Relaxed structures from a DFT study of the N vacancy at the threading edge (a-type) dislocation in AlN (P63mc)

They can include metastable forms and reference structures, such as a clean host or a free molecule. Learned potentials proposed many of the starting structures, and made any amorphous part.

The defect in the perfect supercell (Al336N335, charge +1), relaxed in r2SCAN:
671
Lattice="17.088 -18.8346 0 20.1949 18.8346 0 0 0 9.9566" pbc="T T T"
Al 17.043 -17.015 0.004
Al 1.553 -0.948 0.004
Al 3.151 1.819 0.004
N 17.097 -17.046 1.882
N 15.538 -14.354 1.887
N 18.641 -14.351 1.89
N 21.744 -14.354 1.886
N 10.875 -11.66 1.883
N 13.983 -11.662 1.884
N 17.088 -11.661 1.885
N 20.194 -11.661 1.885
N 23.3 -11.662 1.884
N 9.321 -8.969 1.882
N 12.428 -8.97 1.883
N 15.535 -8.97 1.883
N 18.641 -8.97 1.883
N 21.748 -8.97 1.883
N 24.854 -8.97 1.882
N 7.767 -6.278 1.883
N 10.874 -6.279 1.882
N 13.981 -6.279 1.882
N 17.088 -6.279 1.882
N 20.195 -6.279 1.882
N 23.302 -6.279 1.881
N 26.408 -6.279 1.881
N 29.516 -6.278 1.882
N 6.213 -3.587 1.885
N 9.32 -3.587 1.883
N 12.427 -3.588 1.882
N 15.534 -3.588 1.881
N 18.641 -3.588 1.881
N 21.748 -3.588 1.881
N 24.855 -3.588 1.881
N 27.962 -3.588 1.882
N 31.07 -3.587 1.883
N 1.553 -0.887 1.882
N 4.66 -0.897 1.89
N 7.766 -0.897 1.885
N 10.873 -0.897 1.883
N 13.98 -0.897 1.881
N 17.088 -0.897 1.881
N 20.195 -0.897 1.881
N 23.302 -0.897 1.881
N 26.409 -0.897 1.881
N 29.516 -0.897 1.883
N 32.624 -0.897 1.885
N 35.73 -0.897 1.89
N 3.098 1.788 1.882
N 6.208 1.792 1.887
N 9.318 1.793 1.884
N 12.426 1.794 1.882
N 15.534 1.794 1.881
N 18.641 1.794 1.881
N 21.748 1.794 1.881
N 24.856 1.794 1.881
N 27.963 1.794 1.882
N 31.072 1.793 1.884
N 34.181 1.792 1.886
N 7.764 4.483 1.884
N 10.872 4.484 1.883
N 13.98 4.484 1.881
N 17.088 4.485 1.881
N 20.195 4.485 1.881
N 23.302 4.485 1.881
N 26.409 4.485 1.881
N 29.517 4.484 1.883
N 32.625 4.483 1.885
N 9.319 7.174 1.883
N 12.427 7.175 1.882
N 15.534 7.176 1.881
N 18.642 7.176 1.881
N 21.748 7.176 1.881
N 24.855 7.176 1.882
N 27.963 7.175 1.882
N 10.874 9.865 1.882
N 13.981 9.866 1.882
N 17.088 9.867 1.882
N 20.195 9.867 1.882
N 23.302 9.867 1.883
N 26.408 9.867 1.882
N 15.535 12.557 1.883
N 18.642 12.559 1.884
N 21.748 12.56 1.884
N 24.854 12.559 1.884
N 17.089 15.248 1.885
N 20.196 15.252 1.886
N 23.3 15.252 1.887
Al 13.977 -15.245 2.477
Al 17.088 -15.236 2.482
Al 20.195 -15.236 2.482
Al 12.426 -12.555 2.473
Al 15.533 -12.552 2.476
Al 21.75 -12.551 2.475
Al 18.641 -12.547 2.477
Al 10.874 -9.865 2.472
Al 13.981 -9.864 2.473
Al 17.088 -9.861 2.473
Al 20.195 -9.861 2.473
Al 23.302 -9.864 2.472
Al 26.409 -9.865 2.471
Al 9.322 -7.176 2.472
Al 12.428 -7.175 2.471
Al 15.535 -7.173 2.471
Al 18.642 -7.172 2.471
Al 21.749 -7.173 2.471
Al 24.855 -7.174 2.471
Al 27.961 -7.175 2.471
Al 4.664 -4.488 2.476
Al 7.771 -4.487 2.473
Al 10.876 -4.485 2.472
Al 13.982 -4.484 2.471
Al 17.088 -4.483 2.471
Al 20.195 -4.483 2.47
Al 23.301 -4.484 2.47
Al 26.407 -4.484 2.471
Al 29.513 -4.486 2.471
Al 3.117 -1.799 2.482
Al 6.222 -1.798 2.477
Al 9.325 -1.795 2.473
Al 12.43 -1.794 2.471
Al 15.536 -1.793 2.47
Al 18.642 -1.793 2.47
Al 21.748 -1.793 2.47
Al 24.854 -1.794 2.47
Al 27.96 -1.794 2.471
Al 31.064 -1.796 2.473
Al 34.168 -1.799 2.477
Al 1.553 0.897 2.489
Al 4.67 0.891 2.482
Al 7.772 0.896 2.475
Al 10.877 0.897 2.472
Al 13.982 0.897 2.471
Al 17.088 0.897 2.47
Al 20.195 0.897 2.47
Al 23.301 0.897 2.47
Al 26.407 0.897 2.471
Al 29.513 0.896 2.472
Al 32.617 0.895 2.475
Al 35.72 0.891 2.482
Al 6.218 3.59 2.477
Al 9.323 3.588 2.473
Al 12.429 3.588 2.471
Al 15.535 3.587 2.47
Al 18.642 3.587 2.47
Al 21.748 3.587 2.47
Al 24.854 3.587 2.47
Al 27.96 3.588 2.471
Al 31.066 3.588 2.473
Al 7.769 6.28 2.473
Al 10.875 6.279 2.471
Al 13.982 6.278 2.471
Al 17.088 6.278 2.47
Al 20.195 6.277 2.47
Al 23.301 6.277 2.471
Al 26.408 6.278 2.471
Al 29.514 6.279 2.472
Al 12.427 8.969 2.471
Al 15.534 8.968 2.471
Al 18.641 8.967 2.471
Al 21.748 8.967 2.471
Al 24.855 8.967 2.471
Al 27.962 8.968 2.472
Al 13.979 11.658 2.471
Al 17.086 11.658 2.472
Al 20.194 11.657 2.473
Al 23.302 11.657 2.473
Al 26.41 11.658 2.473
Al 15.531 14.347 2.473
Al 18.638 14.346 2.475
Al 21.748 14.346 2.477
Al 20.185 17.035 2.482
N 17.089 -15.251 4.38
N 20.194 -15.251 4.38
N 13.983 -15.248 4.376
N 12.429 -12.557 4.373
N 15.536 -12.559 4.375
N 18.641 -12.558 4.376
N 21.747 -12.559 4.375
N 10.875 -9.866 4.372
N 13.982 -9.867 4.372
N 17.088 -9.867 4.373
N 20.194 -9.867 4.373
N 23.301 -9.867 4.372
N 26.408 -9.867 4.371
N 9.321 -7.175 4.372
N 12.428 -7.176 4.371
N 15.535 -7.176 4.371
N 18.641 -7.176 4.371
N 21.748 -7.176 4.371
N 24.855 -7.176 4.371
N 27.962 -7.175 4.371
N 4.659 -4.482 4.375
N 7.767 -4.484 4.373
N 10.874 -4.485 4.372
N 13.981 -4.485 4.371
N 17.088 -4.485 4.37
N 20.195 -4.485 4.37
N 23.302 -4.485 4.37
N 26.409 -4.485 4.37
N 29.516 -4.484 4.371
N 3.104 -1.791 4.38
N 6.212 -1.793 4.376
N 9.32 -1.794 4.373
N 12.427 -1.794 4.371
N 15.534 -1.794 4.37
N 18.641 -1.794 4.37
N 21.748 -1.794 4.37
N 24.855 -1.794 4.37
N 27.962 -1.794 4.371
N 31.07 -1.794 4.373
N 34.177 -1.793 4.376
N 1.553 0.897 4.39
N 4.656 0.898 4.38
N 7.765 0.897 4.375
N 10.873 0.897 4.372
N 13.98 0.897 4.37
N 17.088 0.897 4.37
N 20.195 0.897 4.37
N 23.302 0.897 4.37
N 26.409 0.897 4.37
N 29.517 0.897 4.372
N 32.625 0.897 4.375
N 35.733 0.898 4.38
N 6.212 3.586 4.376
N 9.319 3.587 4.373
N 12.427 3.587 4.371
N 15.534 3.588 4.37
N 18.641 3.588 4.37
N 21.748 3.588 4.37
N 24.856 3.588 4.37
N 27.963 3.588 4.371
N 31.071 3.587 4.373
N 7.766 6.277 4.373
N 10.873 6.278 4.371
N 13.98 6.278 4.37
N 17.088 6.279 4.37
N 20.195 6.279 4.37
N 23.302 6.279 4.37
N 26.409 6.279 4.371
N 29.516 6.278 4.372
N 12.427 8.969 4.371
N 15.534 8.97 4.371
N 18.641 8.97 4.371
N 21.748 8.97 4.371
N 24.855 8.97 4.371
N 27.962 8.969 4.371
N 13.981 11.66 4.371
N 17.088 11.661 4.372
N 20.195 11.661 4.373
N 23.302 11.661 4.373
N 26.408 11.661 4.372
N 15.535 14.351 4.373
N 18.642 14.352 4.375
N 21.748 14.352 4.376
N 20.198 17.044 4.38
Al 17.081 -17.037 4.963
Al 15.529 -14.346 4.966
Al 18.641 -14.344 4.966
Al 21.754 -14.346 4.966
Al 10.872 -11.659 4.961
Al 13.979 -11.657 4.963
Al 17.087 -11.655 4.964
Al 20.196 -11.655 4.964
Al 23.304 -11.657 4.962
Al 9.321 -8.969 4.961
Al 12.427 -8.968 4.961
Al 15.534 -8.966 4.961
Al 18.642 -8.965 4.962
Al 21.749 -8.966 4.961
Al 24.856 -8.967 4.96
Al 7.769 -6.28 4.962
Al 10.875 -6.279 4.961
Al 13.981 -6.277 4.96
Al 17.088 -6.276 4.96
Al 20.195 -6.276 4.96
Al 23.302 -6.277 4.96
Al 26.408 -6.278 4.96
Al 29.514 -6.279 4.96
Al 6.217 -3.591 4.964
Al 9.323 -3.589 4.962
Al 12.429 -3.587 4.96
Al 15.535 -3.587 4.96
Al 18.642 -3.586 4.959
Al 21.748 -3.587 4.959
Al 24.854 -3.587 4.96
Al 27.96 -3.588 4.96
Al 31.066 -3.589 4.962
Al 1.553 -0.905 4.963
Al 4.666 -0.9 4.966
Al 7.772 -0.898 4.964
Al 10.877 -0.897 4.961
Al 13.983 -0.897 4.96
Al 17.089 -0.896 4.959
Al 20.195 -0.896 4.959
Al 23.301 -0.897 4.959
Al 26.407 -0.897 4.96
Al 29.512 -0.897 4.961
Al 32.617 -0.898 4.964
Al 35.723 -0.9 4.966
Al 3.114 1.798 4.963
Al 6.22 1.796 4.966
Al 9.325 1.794 4.962
Al 12.43 1.794 4.96
Al 15.535 1.794 4.959
Al 18.642 1.794 4.959
Al 21.748 1.794 4.959
Al 24.854 1.794 4.959
Al 27.96 1.794 4.96
Al 31.065 1.794 4.962
Al 34.169 1.796 4.966
Al 7.771 4.487 4.963
Al 10.876 4.485 4.961
Al 13.982 4.484 4.96
Al 17.088 4.484 4.959
Al 20.195 4.484 4.959
Al 23.301 4.484 4.959
Al 26.407 4.484 4.96
Al 29.513 4.485 4.961
Al 32.618 4.487 4.963
Al 9.322 7.176 4.961
Al 12.428 7.175 4.96
Al 15.535 7.174 4.96
Al 18.641 7.174 4.96
Al 21.748 7.174 4.96
Al 24.855 7.174 4.96
Al 27.961 7.175 4.96
Al 10.874 9.866 4.96
Al 13.981 9.865 4.96
Al 17.087 9.864 4.96
Al 20.194 9.863 4.961
Al 23.302 9.863 4.961
Al 26.409 9.864 4.961
Al 15.533 12.554 4.961
Al 18.64 12.553 4.962
Al 21.748 12.551 4.963
Al 24.856 12.553 4.962
Al 17.084 15.243 4.964
Al 20.193 15.24 4.966
Al 23.303 15.24 4.966
N 17.09 -17.042 6.883
N 15.537 -14.353 6.867
N 18.641 -14.351 6.866
N 21.746 -14.353 6.867
N 10.875 -11.66 6.861
N 13.982 -11.661 6.863
N 17.088 -11.661 6.864
N 20.194 -11.661 6.864
N 23.301 -11.661 6.862
N 9.321 -8.969 6.861
N 12.428 -8.97 6.861
N 15.534 -8.97 6.861
N 18.641 -8.97 6.861
N 21.748 -8.97 6.861
N 24.855 -8.97 6.86
N 7.767 -6.278 6.862
N 10.874 -6.279 6.861
N 13.981 -6.279 6.86
N 17.088 -6.279 6.86
N 20.195 -6.279 6.86
N 23.302 -6.279 6.86
N 26.408 -6.279 6.86
N 29.516 -6.278 6.86
N 6.213 -3.587 6.864
N 9.32 -3.587 6.862
N 12.427 -3.588 6.86
N 15.534 -3.588 6.86
N 18.641 -3.588 6.859
N 21.748 -3.588 6.859
N 24.855 -3.588 6.859
N 27.962 -3.588 6.86
N 31.07 -3.587 6.861
N 1.553 -0.895 6.883
N 4.659 -0.896 6.866
N 7.766 -0.897 6.864
N 10.873 -0.897 6.861
N 13.98 -0.897 6.86
N 17.088 -0.897 6.859
N 20.195 -0.897 6.859
N 23.302 -0.897 6.859
N 26.409 -0.897 6.86
N 29.516 -0.897 6.861
N 32.623 -0.897 6.864
N 35.73 -0.896 6.866
N 3.105 1.793 6.883
N 6.21 1.793 6.867
N 9.319 1.794 6.862
N 12.426 1.794 6.86
N 15.534 1.794 6.859
N 18.641 1.794 6.859
N 21.748 1.794 6.859
N 24.856 1.794 6.859
N 27.963 1.794 6.86
N 31.071 1.794 6.862
N 34.18 1.793 6.867
N 7.765 4.483 6.863
N 10.873 4.484 6.861
N 13.98 4.484 6.86
N 17.088 4.485 6.859
N 20.195 4.485 6.859
N 23.302 4.485 6.859
N 26.409 4.485 6.86
N 29.517 4.484 6.861
N 32.624 4.483 6.863
N 9.32 7.174 6.861
N 12.427 7.175 6.86
N 15.534 7.176 6.86
N 18.641 7.176 6.86
N 21.748 7.176 6.86
N 24.855 7.176 6.86
N 27.963 7.175 6.86
N 10.874 9.865 6.86
N 13.981 9.866 6.86
N 17.088 9.867 6.86
N 20.195 9.867 6.861
N 23.302 9.867 6.861
N 26.409 9.867 6.861
N 15.535 12.557 6.861
N 18.642 12.558 6.862
N 21.748 12.559 6.863
N 24.855 12.558 6.863
N 17.089 15.248 6.864
N 20.196 15.251 6.867
N 23.301 15.251 6.867
Al 26.409 -9.865 7.45
Al 12.428 -7.175 7.45
Al 15.535 -7.173 7.45
Al 18.642 -7.172 7.45
Al 21.749 -7.173 7.449
Al 24.855 -7.174 7.449
Al 27.961 -7.175 7.449
Al 10.876 -4.485 7.45
Al 13.982 -4.484 7.449
Al 17.088 -4.483 7.449
Al 20.195 -4.483 7.449
Al 23.301 -4.483 7.449
Al 26.407 -4.484 7.449
Al 29.513 -4.486 7.45
Al 12.43 -1.794 7.449
Al 15.536 -1.793 7.449
Al 18.642 -1.793 7.448
Al 21.748 -1.793 7.448
Al 24.854 -1.794 7.449
Al 27.96 -1.794 7.449
Al 1.553 0.897 7.373
Al 13.982 0.897 7.449
Al 17.089 0.897 7.448
Al 20.195 0.897 7.448
Al 23.301 0.897 7.448
Al 26.407 0.897 7.449
Al 12.429 3.588 7.449
Al 15.535 3.587 7.449
Al 18.642 3.587 7.448
Al 21.748 3.587 7.448
Al 24.854 3.587 7.449
Al 27.96 3.588 7.45
Al 10.875 6.279 7.45
Al 13.982 6.278 7.449
Al 17.088 6.277 7.449
Al 20.195 6.277 7.449
Al 23.301 6.277 7.449
Al 26.408 6.278 7.449
Al 12.427 8.969 7.449
Al 15.534 8.968 7.449
Al 18.641 8.967 7.449
Al 21.748 8.967 7.45
Al 24.855 8.967 7.45
Al 27.962 8.968 7.45
Al 13.979 11.658 7.45
Al 13.977 -15.245 7.453
Al 17.087 -15.234 7.453
Al 20.195 -15.234 7.453
Al 12.426 -12.555 7.451
Al 15.533 -12.551 7.452
Al 21.75 -12.551 7.452
Al 18.641 -12.548 7.453
Al 10.874 -9.865 7.45
Al 13.98 -9.863 7.451
Al 17.088 -9.861 7.451
Al 20.195 -9.861 7.451
Al 23.303 -9.863 7.45
Al 9.322 -7.176 7.45
Al 4.664 -4.489 7.452
Al 7.771 -4.487 7.451
Al 3.118 -1.801 7.453
Al 6.221 -1.798 7.453
Al 9.325 -1.795 7.451
Al 31.064 -1.796 7.451
Al 34.168 -1.798 7.453
Al 4.672 0.891 7.453
Al 7.773 0.896 7.452
Al 10.877 0.897 7.45
Al 29.512 0.896 7.45
Al 32.617 0.895 7.452
Al 35.718 0.891 7.452
Al 6.218 3.59 7.453
Al 9.324 3.588 7.451
Al 31.066 3.588 7.451
Al 7.769 6.28 7.451
Al 29.514 6.279 7.45
Al 17.086 11.657 7.45
Al 20.194 11.656 7.451
Al 23.302 11.656 7.451
Al 26.41 11.657 7.451
Al 15.531 14.347 7.451
Al 18.637 14.346 7.452
Al 21.748 14.345 7.453
Al 20.183 17.034 7.453
N 26.407 -9.867 9.35
N 12.428 -7.176 9.35
N 15.535 -7.176 9.35
N 18.641 -7.175 9.35
N 21.748 -7.176 9.349
N 24.854 -7.176 9.349
N 27.962 -7.176 9.349
N 10.874 -4.485 9.35
N 13.981 -4.485 9.349
N 17.088 -4.485 9.349
N 20.195 -4.485 9.348
N 23.302 -4.485 9.348
N 26.408 -4.485 9.349
N 29.516 -4.484 9.35
N 12.427 -1.794 9.349
N 15.534 -1.794 9.348
N 18.641 -1.794 9.348
N 21.748 -1.794 9.348
N 24.855 -1.794 9.348
N 27.963 -1.794 9.349
N 13.98 0.897 9.349
N 17.087 0.897 9.348
N 20.195 0.897 9.348
N 23.302 0.897 9.348
N 26.41 0.897 9.349
N 12.426 3.587 9.349
N 15.534 3.588 9.348
N 18.641 3.588 9.348
N 21.748 3.588 9.348
N 24.856 3.588 9.349
N 27.963 3.588 9.35
N 10.873 6.277 9.35
N 13.98 6.278 9.349
N 17.088 6.279 9.349
N 20.195 6.279 9.349
N 23.302 6.279 9.349
N 26.409 6.279 9.349
N 12.427 8.969 9.349
N 15.534 8.97 9.349
N 18.642 8.97 9.349
N 21.748 8.971 9.35
N 24.855 8.97 9.35
N 27.962 8.969 9.35
N 13.981 11.66 9.35
N 17.097 -15.255 9.354
N 20.185 -15.255 9.354
N 13.986 -15.25 9.354
N 12.43 -12.558 9.351
N 15.538 -12.56 9.352
N 18.641 -12.559 9.353
N 21.745 -12.56 9.352
N 10.875 -9.866 9.35
N 13.982 -9.867 9.351
N 17.088 -9.867 9.351
N 20.194 -9.867 9.351
N 23.3 -9.868 9.35
N 9.321 -7.175 9.35
N 4.659 -4.48 9.352
N 7.767 -4.484 9.351
N 3.105 -1.782 9.354
N 6.211 -1.792 9.354
N 9.319 -1.794 9.351
N 31.07 -1.794 9.351
N 34.178 -1.792 9.353
N 4.649 0.892 9.354
N 7.762 0.895 9.352
N 10.872 0.897 9.35
N 29.518 0.897 9.35
N 32.627 0.896 9.352
N 35.741 0.892 9.354
N 6.209 3.585 9.354
N 9.318 3.586 9.351
N 31.072 3.586 9.351
N 7.765 6.276 9.351
N 29.517 6.278 9.35
N 17.088 11.662 9.35
N 20.195 11.662 9.351
N 23.302 11.662 9.351
N 26.408 11.661 9.351
N 15.535 14.351 9.351
N 18.643 14.355 9.352
N 21.748 14.356 9.354
N 20.196 17.053 9.354
Al 15.526 -14.343 9.946
Al 21.757 -14.343 9.946
Al 10.873 -11.659 9.94
Al 13.979 -11.657 9.941
Al 17.087 -11.654 9.943
Al 20.196 -11.654 9.942
Al 23.304 -11.657 9.941
Al 9.321 -8.969 9.939
Al 12.427 -8.968 9.939
Al 15.534 -8.966 9.94
Al 18.642 -8.965 9.94
Al 21.749 -8.966 9.94
Al 24.856 -8.968 9.939
Al 7.769 -6.28 9.94
Al 10.875 -6.279 9.939
Al 13.982 -6.277 9.939
Al 17.088 -6.276 9.939
Al 20.195 -6.276 9.938
Al 23.302 -6.277 9.938
Al 26.408 -6.278 9.938
Al 29.514 -6.279 9.939
Al 6.218 -3.591 9.943
Al 9.324 -3.589 9.94
Al 12.429 -3.587 9.939
Al 15.535 -3.587 9.938
Al 18.642 -3.586 9.938
Al 21.748 -3.586 9.938
Al 24.854 -3.587 9.938
Al 27.96 -3.588 9.938
Al 31.066 -3.589 9.94
Al 7.773 -0.899 9.943
Al 10.877 -0.897 9.94
Al 13.983 -0.897 9.938
Al 17.089 -0.896 9.937
Al 20.195 -0.896 9.937
Al 23.301 -0.896 9.937
Al 26.407 -0.897 9.938
Al 29.512 -0.898 9.939
Al 32.617 -0.899 9.942
Al 6.225 1.797 9.946
Al 9.324 1.794 9.941
Al 12.429 1.794 9.939
Al 15.535 1.794 9.938
Al 18.642 1.794 9.937
Al 21.748 1.794 9.937
Al 24.854 1.794 9.938
Al 27.96 1.794 9.939
Al 31.065 1.794 9.941
Al 34.165 1.797 9.946
Al 7.771 4.487 9.941
Al 10.876 4.485 9.939
Al 13.982 4.484 9.938
Al 17.088 4.484 9.938
Al 20.195 4.484 9.937
Al 23.301 4.484 9.938
Al 26.408 4.484 9.938
Al 29.514 4.485 9.939
Al 32.619 4.486 9.942
Al 9.322 7.176 9.939
Al 12.428 7.175 9.938
Al 15.535 7.175 9.938
Al 18.641 7.174 9.938
Al 21.748 7.174 9.938
Al 24.855 7.174 9.938
Al 27.961 7.175 9.939
Al 10.874 9.866 9.938
Al 13.98 9.865 9.938
Al 17.087 9.864 9.939
Al 20.194 9.864 9.939
Al 23.302 9.864 9.939
Al 26.409 9.864 9.939
Al 15.532 12.554 9.94
Al 18.64 12.553 9.941
Al 21.748 12.552 9.941
Al 24.856 12.553 9.941
Al 17.083 15.243 9.942
Al 20.192 15.236 9.946
Al 23.304 15.236 9.946
Al 18.641 -14.338 9.951
Al 4.671 -0.903 9.951
Al 35.719 -0.903 9.951
